Relaxed point defects in Na2MgGeO4 (I-4)

Each is one defect in a periodic cell, named by the atoms that it adds and removes. Nearby atoms may have rearranged, and its site needn't be the most stable one. Unless it was free, the lattice is the bulk crystal's, which may come from another functional.

One Ge vacancy (Ge7Mg8Na16O32), relaxed in r2SCAN:
63
Lattice="-10.2999 0 0 0 -10.2999 0 5.1499 5.1499 7.9256" pbc="T T T"
Na -10.253 -10.249 0.023
Na -0.047 -5.2 0.023
Na -4.953 -5.088 0.005
Na -5.347 -0.062 0.005
O -8.449 -3.974 0.703
O -1.851 -1.175 0.703
O -3.59 -9.15 0.824
O -6.71 -6.3 0.824
O -8.613 -9.062 1.133
O -1.687 -6.388 1.133
O -3.365 -4.049 1.28
O -6.934 -1.101 1.28
Ge -7.604 -5.104 1.77
Na -5.15 -2.575 1.836
Ge -2.696 -0.046 1.77
Na -5.15 -7.725 1.981
Na 0 -2.575 1.981
Na 0 -7.725 2.126
Ge -2.529 -5.271 2.193
Ge -7.771 0.121 2.193
O 1.474 -5.94 2.683
O -1.474 0.79 2.683
O -6.487 -4.262 2.83
O -3.813 -0.888 2.83
O -3.725 -6.165 3.139
O -6.575 1.015 3.139
O -1.4 -4.426 3.26
O 1.4 -0.724 3.26
Na -7.674 -2.622 3.94
Na -2.625 -2.528 3.94
Na 2.513 -7.528 3.958
Mg 0.185 -5.317 3.966
Mg -5.191 -5.159 3.979
Mg -5.109 0.009 3.979
Mg -0.185 0.167 3.966
Na -2.513 2.378 3.958
O -0.466 -7.134 4.432
O 0.466 1.984 4.432
O 0.922 -3.81 5.01
O -4.282 -3.748 4.967
O -6.018 -1.402 4.967
O -0.922 -1.34 5.01
O -6.079 -6.518 5.081
O -4.221 1.368 5.081
Na -2.577 -5.113 5.604
Na 2.577 -0.037 5.604
Ge -5.15 -2.575 5.944
Ge 0 -2.575 5.901
Ge -5.15 2.575 5.987
Na 2.612 -5.148 6.285
Na -2.612 -0.002 6.285
O -1.207 -3.504 6.808
O 1.207 -1.646 6.808
O 3.977 -3.443 6.921
O -3.977 -1.707 6.921
O 3.915 1.653 6.879
O -3.915 3.497 6.879
O -0.591 2.109 7.457
O 0.591 3.041 7.457
Mg -2.566 -2.616 7.909
Mg 2.566 -2.534 7.909
Mg 2.408 2.39 7.922
Mg -2.408 2.76 7.922
